Relaxed structures from a DFT study of Ge on Ir's site in Ir (Fm-3m)

They can include metastable forms and reference structures, such as a clean host or a free molecule. Learned potentials proposed many of the starting structures, and made any amorphous part.

A periodic cell (GeIr215), relaxed in r2SCAN:
216
Lattice="0 11.5368 11.5368 11.5368 0 11.5368 11.5368 11.5368 0" pbc="T T T"
Ge 0 0 0
Ir 1.924 1.924 0
Ir 3.854 3.854 0
Ir 5.768 5.768 0
Ir 7.683 7.683 0
Ir 9.613 9.613 0
Ir 1.924 0 1.924
Ir 0 1.924 1.924
Ir 3.845 1.924 1.924
Ir 1.924 3.845 1.924
Ir 5.77 3.845 1.924
Ir 3.845 5.77 1.924
Ir 7.691 5.767 1.924
Ir 5.767 7.691 1.924
Ir 9.612 7.692 1.924
Ir 7.692 9.612 1.924
Ir 11.537 9.613 1.924
Ir 9.613 11.537 1.924
Ir 1.924 1.924 3.845
Ir 5.77 1.924 3.845
Ir 3.844 3.844 3.844
Ir 7.691 3.846 3.846
Ir 1.924 5.77 3.845
Ir 5.768 5.768 3.846
Ir 9.612 5.767 3.845
Ir 3.846 7.691 3.846
Ir 7.692 7.692 3.844
Ir 5.767 9.612 3.845
Ir 9.612 9.612 3.845
Ir 11.537 11.537 3.839
Ir 3.854 0 3.854
Ir 0 3.854 3.854
Ir 11.537 7.683 3.854
Ir 7.683 11.537 3.854
Ir 5.768 0 5.768
Ir 3.845 1.924 5.77
Ir 7.691 1.924 5.767
Ir 1.924 3.845 5.77
Ir 5.768 3.846 5.768
Ir 9.612 3.845 5.767
Ir 0 5.768 5.768
Ir 3.846 5.768 5.768
Ir 7.691 5.768 5.768
Ir 11.537 5.768 5.768
Ir 1.924 7.691 5.767
Ir 5.768 7.691 5.768
Ir 9.612 7.691 5.77
Ir 13.461 7.691 5.77
Ir 3.845 9.612 5.767
Ir 7.691 9.612 5.77
Ir 11.537 9.614 5.766
Ir 15.382 9.612 5.77
Ir 5.768 11.537 5.768
Ir 9.614 11.537 5.766
Ir 13.459 11.537 5.766
Ir 7.691 13.461 5.77
Ir 11.537 13.459 5.766
Ir 9.612 15.382 5.77
Ir 7.683 0 7.683
Ir 5.767 1.924 7.691
Ir 9.612 1.924 7.692
Ir 3.846 3.846 7.691
Ir 7.692 3.844 7.692
Ir 11.537 3.854 7.683
Ir 1.924 5.767 7.691
Ir 5.768 5.768 7.691
Ir 9.612 5.77 7.691
Ir 13.461 5.77 7.691
Ir 0 7.683 7.683
Ir 3.844 7.692 7.692
Ir 7.691 7.691 7.691
Ir 11.537 7.692 7.692
Ir 15.383 7.691 7.691
Ir 1.924 9.612 7.692
Ir 5.77 9.612 7.691
Ir 9.614 9.614 7.691
Ir 13.459 9.614 7.691
Ir 17.304 9.612 7.691
Ir 3.854 11.537 7.683
Ir 7.692 11.537 7.692
Ir 11.537 11.537 7.691
Ir 15.381 11.537 7.692
Ir 5.77 13.461 7.691
Ir 9.614 13.459 7.691
Ir 13.459 13.459 7.691
Ir 7.691 15.383 7.691
Ir 11.537 15.381 7.692
Ir 9.612 17.304 7.691
Ir 9.613 0 9.613
Ir 7.692 1.924 9.612
Ir 11.537 1.924 9.613
Ir 5.767 3.845 9.612
Ir 9.612 3.845 9.612
Ir 3.845 5.767 9.612
Ir 7.691 5.77 9.612
Ir 11.537 5.766 9.614
Ir 15.382 5.77 9.612
Ir 1.924 7.692 9.612
Ir 5.77 7.691 9.612
Ir 9.614 7.691 9.614
Ir 13.459 7.691 9.614
Ir 17.304 7.691 9.612
Ir 0 9.613 9.613
Ir 3.845 9.612 9.612
Ir 7.691 9.614 9.614
Ir 11.537 9.614 9.614
Ir 15.382 9.614 9.614
Ir 1.924 11.537 9.613
Ir 5.766 11.537 9.614
Ir 9.614 11.537 9.614
Ir 13.46 11.537 9.614
Ir 17.308 11.537 9.614
Ir 7.691 13.459 9.614
Ir 11.537 13.46 9.614
Ir 15.382 13.459 9.614
Ir 5.77 15.382 9.612
Ir 9.614 15.382 9.614
Ir 13.459 15.382 9.614
Ir 7.691 17.304 9.612
Ir 11.537 17.308 9.614
Ir 9.613 1.924 11.537
Ir 11.537 3.839 11.537
Ir 7.683 3.854 11.537
Ir 5.768 5.768 11.537
Ir 9.614 5.766 11.537
Ir 13.459 5.766 11.537
Ir 3.854 7.683 11.537
Ir 7.692 7.692 11.537
Ir 11.537 7.691 11.537
Ir 15.381 7.692 11.537
Ir 1.924 9.613 11.537
Ir 5.766 9.614 11.537
Ir 9.614 9.614 11.537
Ir 13.46 9.614 11.537
Ir 17.308 9.614 11.537
Ir 3.839 11.537 11.537
Ir 7.691 11.537 11.537
Ir 11.537 11.537 11.537
Ir 15.382 11.537 11.537
Ir 19.235 11.537 11.537
Ir 5.766 13.459 11.537
Ir 9.614 13.46 11.537
Ir 13.46 13.46 11.537
Ir 17.308 13.459 11.537
Ir 7.692 15.381 11.537
Ir 11.537 15.382 11.537
Ir 15.381 15.381 11.537
Ir 9.614 17.308 11.537
Ir 13.459 17.308 11.537
Ir 11.537 19.235 11.537
Ir 7.691 5.77 13.461
Ir 11.537 5.766 13.459
Ir 5.77 7.691 13.461
Ir 9.614 7.691 13.459
Ir 13.459 7.691 13.459
Ir 7.691 9.614 13.459
Ir 11.537 9.614 13.46
Ir 15.382 9.614 13.459
Ir 5.766 11.537 13.459
Ir 9.614 11.537 13.46
Ir 13.46 11.537 13.46
Ir 17.308 11.537 13.459
Ir 7.691 13.459 13.459
Ir 11.537 13.46 13.46
Ir 15.382 13.459 13.459
Ir 19.229 13.461 13.461
Ir 9.614 15.382 13.459
Ir 13.459 15.382 13.459
Ir 17.304 15.382 13.461
Ir 21.149 15.381 13.461
Ir 11.537 17.308 13.459
Ir 15.382 17.304 13.461
Ir 13.461 19.229 13.461
Ir 15.381 21.149 13.461
Ir 9.612 5.77 15.382
Ir 7.691 7.691 15.383
Ir 11.537 7.692 15.381
Ir 5.77 9.612 15.382
Ir 9.614 9.614 15.382
Ir 13.459 9.614 15.382
Ir 7.692 11.537 15.381
Ir 11.537 11.537 15.382
Ir 15.381 11.537 15.381
Ir 9.614 13.459 15.382
Ir 13.459 13.459 15.382
Ir 17.304 13.461 15.382
Ir 21.149 13.461 15.381
Ir 11.537 15.381 15.381
Ir 15.383 15.383 15.383
Ir 19.229 15.381 15.381
Ir 13.461 17.304 15.382
Ir 17.305 17.305 15.383
Ir 15.381 19.229 15.381
Ir 13.461 21.149 15.381
Ir 9.612 7.691 17.304
Ir 7.691 9.612 17.304
Ir 11.537 9.614 17.308
Ir 9.614 11.537 17.308
Ir 13.459 11.537 17.308
Ir 11.537 13.459 17.308
Ir 15.382 13.461 17.304
Ir 13.461 15.382 17.304
Ir 17.305 15.383 17.305
Ir 15.383 17.305 17.305
Ir 19.228 17.305 17.305
Ir 17.305 19.228 17.305
Ir 11.537 11.537 19.235
Ir 13.461 13.461 19.229
Ir 15.381 15.381 19.229
Ir 17.305 17.305 19.228
Ir 19.229 19.229 19.229
Ir 21.149 21.149 19.229
Ir 15.381 13.461 21.149
Ir 13.461 15.381 21.149
Ir 21.149 19.229 21.149
Ir 19.229 21.149 21.149
